Relaxed structures: Fm-3m LiH(100) on Fd-3m Si(111)

5 cells of LiH(100) on 3 of Si(111), with [001] along [10-1]; the film is strained by +0.0% and −3.8% in the plane and +0.9% along its normal. The learned potential PET-MAD placed the film on the substrate, for up to three pairs of terminations. DFT then relaxed up to 6 Å on each side of the interface, with the rest of the substrate held and the rest of the film rigid, and the same atoms of each slab alone.

The interface (48 H, 45 Li and 48 Si atoms), relaxed in r2SCAN+rVV10:
141
Lattice="3.8403 0 0 -1.9202 9.9774 0 0 0 56" pbc="T T F"
H 0.012 0.006 6.504
H 1.932 3.332 6.504
H 0.012 6.657 6.504
Si 0.009 0.004 7.998
Si 1.929 3.33 7.998
Si 0.009 6.656 7.998
Si 1.928 1.111 8.754
Si 0.008 4.437 8.754
Si 1.928 7.763 8.754
Si 1.929 1.112 11.103
Si 0.009 4.438 11.103
Si 1.929 7.764 11.103
Si 0.01 2.22 11.882
Si 1.93 5.546 11.882
Si 0.01 8.872 11.882
Si 0 2.217 14.229
Si 1.92 5.543 14.229
Si 0 8.869 14.229
Si 0 0 15.013
Si 1.92 3.326 15.013
Si 0 6.652 15.013
Si 0 0 17.365
Si 1.92 3.326 17.365
Si 0 6.652 17.365
Si 1.92 1.109 18.148
Si 0 4.434 18.148
Si 1.92 7.76 18.148
Si 1.92 1.109 20.5
Si 0 4.434 20.5
Si 1.92 7.76 20.5
Si 0 2.217 21.284
Si 1.92 5.543 21.284
Si 0 8.869 21.284
Si 0 2.217 23.636
Si 1.92 5.543 23.636
Si 0 8.869 23.636
Si 0 0 24.42
Si 1.92 3.326 24.42
Si 0 6.652 24.42
Si 1.922 3.33 26.764
Si 0.001 6.653 26.794
Si -1.919 9.976 26.784
Si 1.921 1.122 27.549
Si 0.001 4.429 27.545
Si 1.921 7.763 27.576
Si 1.924 1.029 29.906
Si 0.004 4.486 29.9
Si 1.925 7.71 29.96
Si 0.004 2.22 30.572
Si 0.004 8.813 30.684
Si 1.924 5.521 30.765
H 0.005 2.188 32.133
Li 0.013 4.493 32.89
Li 1.934 9.852 32.95
H 1.933 0.358 33.416
H 1.931 3.993 33.45
Li 1.931 6.216 33.436
Li 0.012 8.08 33.426
Li 1.935 2.184 33.456
H 0.011 6.186 33.525
H 1.932 8.136 33.504
Li 1.933 0.209 35.383
H 1.933 2.172 35.421
Li 1.932 4.141 35.388
Li 0.012 6.118 35.447
H 0.012 8.188 35.441
Li 1.932 8.196 35.441
H 0.013 0.256 35.474
H 0.012 4.095 35.513
H 1.932 6.142 35.455
Li 0.013 2.179 35.688
Li 0.013 0.16 37.486
H 1.933 0.194 37.495
H 0.012 2.172 37.526
Li 0.012 4.192 37.492
H 1.932 4.156 37.509
H 0.012 6.167 37.479
Li 1.932 6.16 37.466
Li 0.012 8.166 37.463
H 1.933 8.166 37.471
Li 1.933 2.177 37.553
H 0.012 0.181 39.505
Li 1.933 0.181 39.505
Li 0.012 2.176 39.505
H 1.933 2.176 39.505
H 0.012 4.172 39.505
Li 1.933 4.172 39.505
Li 0.012 6.168 39.505
H 1.933 6.168 39.505
H 0.012 8.163 39.505
Li 1.933 8.163 39.505
Li 0.012 0.181 41.519
H 1.933 0.181 41.519
H 0.012 2.176 41.519
Li 1.933 2.176 41.519
Li 0.012 4.172 41.519
H 1.933 4.172 41.519
H 0.012 6.168 41.519
Li 1.933 6.168 41.519
Li 0.012 8.163 41.519
H 1.933 8.163 41.519
H 0.012 0.181 43.533
Li 1.933 0.181 43.533
Li 0.012 2.176 43.533
H 1.933 2.176 43.533
H 0.012 4.172 43.533
Li 1.933 4.172 43.533
Li 0.012 6.168 43.533
H 1.933 6.168 43.533
H 0.012 8.163 43.533
Li 1.933 8.163 43.533
Li 0.012 0.181 45.547
H 1.933 0.181 45.547
H 0.012 2.176 45.547
Li 1.933 2.176 45.547
Li 0.012 4.172 45.547
H 1.933 4.172 45.547
H 0.012 6.168 45.547
Li 1.933 6.168 45.547
Li 0.012 8.163 45.547
H 1.933 8.163 45.547
H 0.015 0.183 47.539
Li 1.932 0.182 47.54
Li 0.012 2.178 47.54
H 1.935 2.178 47.539
H 0.015 4.174 47.539
Li 1.932 4.173 47.54
Li 0.012 6.169 47.54
H 1.935 6.169 47.539
H 0.015 8.165 47.539
Li 1.932 8.164 47.54
Li 0.016 0.181 49.475
H 1.936 0.182 49.537
H 0.016 2.178 49.537
Li 1.937 2.176 49.475
Li 0.016 4.172 49.475
H 1.936 4.173 49.537
H 0.016 6.168 49.537
Li 1.937 6.167 49.475
Li 0.016 8.163 49.475
H 1.936 8.164 49.537

The strained slab of Fm-3m LiH(100) alone (45 H and 45 Li atoms), relaxed in r2SCAN+rVV10:
90
Lattice="3.8403 0 0 -1.9202 9.9774 0 0 0 30.24" pbc="T T F"
Li 0.017 0.188 7.142
H 1.937 0.188 7.096
H 0.017 2.183 7.096
Li 1.937 2.183 7.142
Li 0.017 4.179 7.142
H 1.937 4.179 7.096
H 0.016 6.175 7.096
Li 1.937 6.174 7.142
Li 0.017 8.17 7.142
H 1.937 8.17 7.096
H 0.016 0.188 9.099
Li 1.936 0.188 9.095
Li 0.015 2.183 9.095
H 1.936 2.183 9.099
H 0.016 4.179 9.099
Li 1.936 4.179 9.095
Li 0.015 6.174 9.095
H 1.936 6.175 9.099
H 0.016 8.17 9.099
Li 1.936 8.17 9.095
Li 0.014 0.188 11.094
H 1.935 0.188 11.096
H 0.015 2.183 11.096
Li 1.935 2.183 11.094
Li 0.014 4.178 11.094
H 1.935 4.179 11.096
H 0.015 6.174 11.096
Li 1.935 6.174 11.094
Li 0.014 8.169 11.094
H 1.935 8.17 11.096
H 0.013 0.187 13.087
Li 1.934 0.187 13.087
Li 0.013 2.183 13.087
H 1.933 2.183 13.087
H 0.013 4.178 13.087
Li 1.934 4.178 13.087
Li 0.013 6.174 13.087
H 1.933 6.174 13.087
H 0.013 8.169 13.087
Li 1.934 8.169 13.087
Li 0.013 0.187 15.101
H 1.934 0.187 15.101
H 0.013 2.183 15.101
Li 1.933 2.183 15.101
Li 0.013 4.178 15.101
H 1.934 4.178 15.101
H 0.013 6.174 15.101
Li 1.933 6.174 15.101
Li 0.013 8.169 15.101
H 1.934 8.169 15.101
H 0.013 0.187 17.115
Li 1.934 0.187 17.115
Li 0.013 2.183 17.115
H 1.933 2.183 17.115
H 0.013 4.178 17.115
Li 1.934 4.178 17.115
Li 0.013 6.174 17.115
H 1.933 6.174 17.115
H 0.013 8.169 17.115
Li 1.934 8.169 17.115
Li 0.013 0.187 19.129
H 1.934 0.187 19.129
H 0.013 2.183 19.129
Li 1.933 2.183 19.129
Li 0.013 4.178 19.129
H 1.934 4.178 19.129
H 0.013 6.174 19.129
Li 1.933 6.174 19.129
Li 0.013 8.169 19.129
H 1.934 8.169 19.129
H 0.016 0.189 21.121
Li 1.933 0.189 21.122
Li 0.013 2.184 21.122
H 1.936 2.184 21.121
H 0.016 4.18 21.121
Li 1.933 4.179 21.122
Li 0.013 6.175 21.122
H 1.936 6.175 21.121
H 0.016 8.171 21.121
Li 1.933 8.17 21.122
Li 0.017 0.187 23.057
H 1.937 0.188 23.119
H 0.017 2.184 23.119
Li 1.937 2.183 23.057
Li 0.017 4.178 23.057
H 1.937 4.179 23.119
H 0.017 6.175 23.119
Li 1.937 6.174 23.057
Li 0.017 8.169 23.057
H 1.937 8.17 23.119
